Relaxed surfaces of NaBH4 (P42/nmc)

Miller indices refer to the conventional cell with roughly a = 4.2 Å, c = 5.8 Å. A slab's termination, or an adsorbate's site, needn't be the most stable one. Unless it was free, the lattice is the bulk crystal's, which may come from another functional.

A (110) slab (8 B, 32 H and 8 Na atoms), relaxed in r2SCAN+rVV10:
48
Lattice="5.7664 0 0 0 6.0244 0 0 0 25.2692" pbc="T T F"
H 0.704 0.703 7.355
H 3.587 2.309 7.355
H 2.18 3.715 7.355
H 5.063 5.321 7.355
B 0 0 8.066
B 2.883 3.012 8.066
Na 2.883 0 8.204
Na 0 3.012 8.204
H 5.075 0.705 8.789
H 2.191 2.307 8.789
H 3.575 3.717 8.789
H 0.692 5.319 8.789
H 2.185 0.708 10.431
H 5.069 2.304 10.431
H 0.698 3.721 10.431
H 3.581 5.316 10.431
Na 0 0 11.105
B 2.883 0 11.137
B 0 3.012 11.137
Na 2.883 3.012 11.105
H 3.585 0.705 11.842
H 0.701 2.308 11.842
H 5.065 3.717 11.842
H 2.182 5.32 11.842
H 0.701 0.705 13.427
H 3.585 2.308 13.427
H 2.182 3.717 13.427
H 5.065 5.32 13.427
B 0 0 14.132
B 2.883 3.012 14.132
Na 2.883 0 14.164
Na 0 3.012 14.164
H 5.069 0.708 14.838
H 2.185 2.304 14.838
H 3.581 3.721 14.838
H 0.698 5.316 14.838
H 2.191 0.705 16.48
H 5.075 2.307 16.48
H 0.692 3.717 16.48
H 3.575 5.319 16.48
Na 0 0 17.066
Na 2.883 3.012 17.066
B 2.883 0 17.203
B 0 3.012 17.203
H 3.587 0.703 17.914
H 0.704 2.309 17.914
H 5.063 3.715 17.914
H 2.18 5.321 17.914

A (210) slab (12 B, 48 H and 12 Na atoms), relaxed in r2SCAN+rVV10 with the first 26 atoms held:
72
Lattice="5.7664 0 0 0 9.5255 0 0 0 27.0847" pbc="T T F"
H 0.7 0.059 11.608
H 2.184 4.704 11.667
H 5.067 1.399 12.054
Na 0 3.81 12.114
B 2.883 3.81 12.114
H 5.067 6.221 12.173
H 2.184 2.917 12.56
H 0.7 7.561 12.619
H 3.583 4.257 13.007
B 0 6.668 13.066
Na 2.883 6.668 13.066
H 3.583 9.079 13.125
H 0.7 5.774 13.513
H 2.184 0.893 13.572
Na 0 0 14.019
B 2.883 0 14.019
H 5.067 7.114 13.959
H 5.067 2.411 14.078
H 0.7 3.751 14.524
H 2.184 8.632 14.465
H 3.583 0.447 14.912
B 0 2.858 14.971
Na 2.883 2.858 14.971
H 3.583 5.269 15.03
H 0.7 1.964 15.418
H 2.184 6.609 15.477
H 3.728 1.679 7.436
H 2.308 3.045 7.763
B 2.911 2.092 8.246
H 5.084 4.439 8.327
H 2.141 1.181 8.527
Na 0.009 2.188 8.483
H 0.701 5.774 8.809
B 0.001 4.872 9.241
H 3.574 7.21 9.246
H 3.477 2.456 9.272
Na 2.894 4.791 9.348
H 0.704 3.986 9.709
H 2.115 8.465 9.723
H 5.056 5.281 10.144
H 5.112 0.532 10.225
B 2.886 7.629 10.166
Na 0.009 7.551 10.331
H 2.264 6.71 10.679
H 0.731 1.863 10.755
Na 2.881 0.924 11.017
H 3.589 8.131 11.033
B 0.013 0.962 11.16
H 3.59 3.365 11.229
H 5.06 3.303 15.856
B 2.87 5.706 15.925
Na 0.002 5.744 16.068
H 5.061 8.062 16.052
H 2.153 4.805 16.329
H 0.62 9.483 16.406
Na 2.874 8.643 16.754
H 3.594 1.387 16.941
H 3.538 6.136 16.859
B 5.764 8.564 16.919
H 2.179 2.682 17.376
H 0.768 7.728 17.361
Na 5.756 1.877 17.737
B 2.882 1.796 17.843
H 5.173 4.212 17.813
H 5.076 8.983 17.838
H 2.182 0.894 18.275
Na 2.874 4.48 18.602
H 0.743 5.487 18.557
H 3.566 2.228 18.758
B 5.739 4.576 18.839
H 0.576 3.623 19.322
H 4.922 4.989 19.648

A (001) slab (4 B, 16 H and 4 Na atoms), relaxed in r2SCAN+rVV10:
24
Lattice="4.2599 0 0 0 4.2599 0 0 0 24.8686" pbc="T T F"
H 0 0.994 7.353
H 0 3.266 7.353
B 0 0 8.06
Na 2.13 2.13 8.174
H 0.992 0 8.777
H 3.268 0 8.777
H 1.131 2.13 10.311
H 3.129 2.13 10.311
Na 0 0 10.97
B 2.13 2.13 11.01
H 2.13 1.131 11.707
H 2.13 3.129 11.707
H 0 0.999 13.161
H 0 3.261 13.161
B 0 0 13.859
Na 2.13 2.13 13.898
H 0.999 0 14.558
H 3.261 0 14.558
H 1.138 2.13 16.091
H 3.122 2.13 16.091
Na 0 0 16.695
B 2.13 2.13 16.809
H 2.13 1.136 17.516
H 2.13 3.124 17.516

A (113) slab (14 B, 56 H and 14 Na atoms), relaxed in r2SCAN+rVV10:
84
Lattice="6.0244 0 0 3.0122 10.7197 0 0 0 28.9118" pbc="T T F"
H 0.967 0.594 7.574
H 8.512 10.107 8.128
B 0.126 0.378 8.434
H 5.414 1.358 8.529
Na 3.082 0.314 8.623
H 6.774 8.801 9.064
H 0.675 0.179 9.511
H 2.379 2.286 9.724
H 5.383 7.581 9.774
B 6.046 8.573 10.017
Na 3.021 8.673 10.09
H 5.304 9.522 10.221
H 3.662 1.059 10.682
B 3.022 2.104 10.747
H 3.644 6.371 10.694
Na 5.986 1.907 10.817
H 3.792 3.037 10.902
H 6.724 8.405 11.017
H 2.156 5.312 11.459
H 8.286 10.412 11.515
H 2.264 2.006 11.701
B 2.936 6.221 11.676
Na 5.959 6.259 11.736
H 2.323 7.247 11.918
H 6.451 3.904 12.017
H 3.74 9.308 12.272
Na 6.004 10.235 12.435
B 3.005 10.259 12.468
H 0.674 0.541 12.617
H 3.634 5.951 12.646
H 5.258 2.687 13.053
Na 3.009 3.707 13.126
B 5.956 3.684 13.114
H 5.289 7.95 13.181
H 5.271 4.634 13.45
H 8.362 10.054 13.462
H 3.686 1.311 13.785
H 6.836 3.513 13.942
H 6.716 6.763 13.93
Na 3 7.715 14.104
B 6.027 7.75 14.132
H 6.749 8.72 14.281
H 2.287 0.16 14.63
B 3.009 1.13 14.78
Na 6.036 1.165 14.808
H 2.321 2.117 14.981
H 2.201 5.367 14.97
H 5.351 7.569 15.127
H 3.687 9.546 15.45
H 3.766 4.246 15.462
H 3.747 0.93 15.731
B 3.081 5.196 15.797
Na 6.028 5.173 15.786
H 3.778 6.193 15.859
H 5.403 2.929 16.266
H 8.362 8.339 16.295
B 3.019 9.341 16.444
Na 6.045 9.365 16.477
H 8.309 10.292 16.64
H 2.586 4.976 16.895
H 0.69 1.633 16.994
Na 3.077 2.621 17.175
B 6.101 2.659 17.235
H 6.773 6.874 17.211
H 3.763 9.188 17.397
H 6.881 3.568 17.452
H 2.313 0.475 17.895
H 5.244 5.843 18.01
Na 3.05 6.973 18.095
H 5.393 2.509 18.218
B 6.015 6.776 18.165
H 5.375 7.821 18.23
H 6.744 10.078 18.691
Na 6.016 0.207 18.822
B 2.99 0.307 18.895
H 3.653 1.299 19.138
H 6.658 6.594 19.188
H 8.362 8.701 19.401
H 2.263 0.079 19.848
Na 5.954 8.566 20.289
H 3.623 7.522 20.383
B 2.887 8.502 20.478
H 3.537 9.493 20.784
H 8.07 8.286 21.338

A (110) slab (12 B, 48 H and 12 Na atoms), relaxed in r2SCAN+rVV10 with the first 24 atoms held:
72
Lattice="5.7664 0 0 0 6.0244 0 0 0 31.2936" pbc="T T F"
H 0.7 0.706 13.434
H 3.583 2.306 13.434
H 2.184 3.718 13.434
H 5.067 5.318 13.434
B 0 0 14.141
Na 2.883 0 14.141
Na 0 3.012 14.141
B 2.883 3.012 14.141
H 5.067 0.706 14.847
H 2.184 2.306 14.847
H 3.583 3.718 14.847
H 0.7 5.318 14.847
H 2.184 0.706 16.447
H 5.067 2.306 16.447
H 0.7 3.718 16.447
H 3.583 5.318 16.447
Na 0 0 17.153
B 2.883 0 17.153
B 0 3.012 17.153
Na 2.883 3.012 17.153
H 3.583 0.706 17.859
H 0.7 2.306 17.859
H 5.067 3.718 17.859
H 2.184 5.318 17.859
H 0.704 0.703 7.355
H 3.587 2.309 7.355
H 2.18 3.715 7.355
H 5.063 5.321 7.355
B 0 0 8.066
B 2.883 3.012 8.066
Na 2.883 0 8.204
Na 0 3.012 8.204
H 5.075 0.705 8.789
H 2.191 2.307 8.789
H 3.575 3.717 8.789
H 0.692 5.319 8.789
H 2.185 0.708 10.431
H 5.069 2.304 10.431
H 0.698 3.721 10.431
H 3.581 5.316 10.431
Na 0 0 11.105
B 2.883 0 11.137
B 0 3.012 11.137
Na 2.883 3.012 11.105
H 3.585 0.705 11.842
H 0.701 2.308 11.842
H 5.065 3.717 11.842
H 2.182 5.32 11.842
H 0.701 0.705 19.452
H 3.585 2.308 19.452
H 2.182 3.717 19.452
H 5.065 5.32 19.452
B 0 0 20.156
Na 2.883 0 20.189
Na 0 3.012 20.189
B 2.883 3.012 20.156
H 5.069 0.708 20.863
H 2.185 2.304 20.863
H 3.581 3.721 20.863
H 0.698 5.316 20.863
H 2.191 0.705 22.505
H 5.075 2.307 22.505
H 0.692 3.717 22.505
H 3.575 5.319 22.505
Na 0 0 23.09
Na 2.883 3.012 23.09
B 2.883 0 23.227
B 0 3.012 23.227
H 3.587 0.703 23.939
H 0.704 2.309 23.939
H 5.063 3.715 23.939
H 2.18 5.321 23.939
